Relaxed structures: Mg2NiPdO6

In Mg2NiPdO6, every Mg atom was replaced by Be, Ca or Ba. Each began in the structure of Mg2NiPdO6, and the atoms and the lattice relaxed within its symmetry.

Mg2NiPdO6 (R3), relaxed in HSE06 (VASP):
{"group": "R3", "cell": {"a": 4.993, "c": 13.636}, "sites": [["Mg", "3a", 0, 0, 0.1395], ["Mg", "3a", 0, 0, 0.8605], ["Ni", "3a", 0, 0, 0.3394], ["O", "9b", 0.0064, 0.7112, 0.2555], ["O", "9b", 0.0353, 0.3382, 0.4119], ["Pd", "3a", 0, 0, 0.6588]]}

Be2NiPdO6 (R3), unstable to distortion according to a learned potential, relaxed in PBEsol (Quantum ESPRESSO) (doubtful: it relaxed to a cell whose proportions differ from the given one's by over 8%):
{"group": "R3", "cell": {"a": 4.773, "c": 13.051}, "sites": [["Be", "3a", 0, 0, 0.1005], ["Be", "3a", 0, 0, 0.8839], ["Ni", "3a", 0, 0, 0.6635], ["O", "9b", 0.0016, 0.3292, 0.5857], ["O", "9b", 0.0159, 0.6502, 0.4183], ["Pd", "3a", 0, 0, 0.3399]]}

Be2NiPdO6 (R3), unstable to distortion according to a learned potential, relaxed in r2SCAN (VASP):
{"group": "R3", "cell": {"a": 4.77, "c": 13.553}, "sites": [["Be", "3a", 0, 0, 0.1032], ["Be", "3a", 0, 0, 0.9057], ["Ni", "3a", 0, 0, 0.3354], ["O", "9b", 0.009, 0.3371, 0.0785], ["O", "9b", 0.0269, 0.6822, 0.9193], ["Pd", "3a", 0, 0, 0.6624]]}

Ca2NiPdO6 (R3), relaxed in PBEsol (Quantum ESPRESSO):
{"group": "R3", "cell": {"a": 5.249, "c": 14.775}, "sites": [["Ca", "3a", 0, 0, 0.1333], ["Ca", "3a", 0, 0, 0.8634], ["Ni", "3a", 0, 0, 0.3374], ["O", "9b", 0.0045, 0.3881, 0.0726], ["O", "9b", 0.0242, 0.7237, 0.2622], ["Pd", "3a", 0, 0, 0.6615]]}

Ca2NiPdO6 (R3), relaxed in r2SCAN (VASP):
{"group": "R3", "cell": {"a": 5.257, "c": 14.928}, "sites": [["Ca", "3a", 0, 0, 0.1371], ["Ca", "3a", 0, 0, 0.8662], ["Ni", "3a", 0, 0, 0.6628], ["O", "9b", 0.0555, 0.3374, 0.2612], ["O", "9b", 0.0579, 0.6926, 0.4041], ["Pd", "3a", 0, 0, 0.3382]]}

Ba2NiPdO6 (R3), relaxed in PBEsol (Quantum ESPRESSO):
{"group": "R3", "cell": {"a": 5.45, "c": 16.928}, "sites": [["Ba", "3a", 0, 0, 0.1222], ["Ba", "3a", 0, 0, 0.869], ["Ni", "3a", 0, 0, 0.3352], ["O", "9b", 0.0129, 0.4162, 0.0646], ["O", "9b", 0.0264, 0.6237, 0.9382], ["Pd", "3a", 0, 0, 0.6652]]}

Ba2NiPdO6 (R3), relaxed in r2SCAN (VASP):
{"group": "R3", "cell": {"a": 5.444, "c": 17.116}, "sites": [["Ba", "3a", 0, 0, 0.1296], ["Ba", "3a", 0, 0, 0.8776], ["Ni", "3a", 0, 0, 0.665], ["O", "9b", 0.0698, 0.7112, 0.395], ["O", "9b", 0.0807, 0.3457, 0.2694], ["Pd", "3a", 0, 0, 0.3347]]}
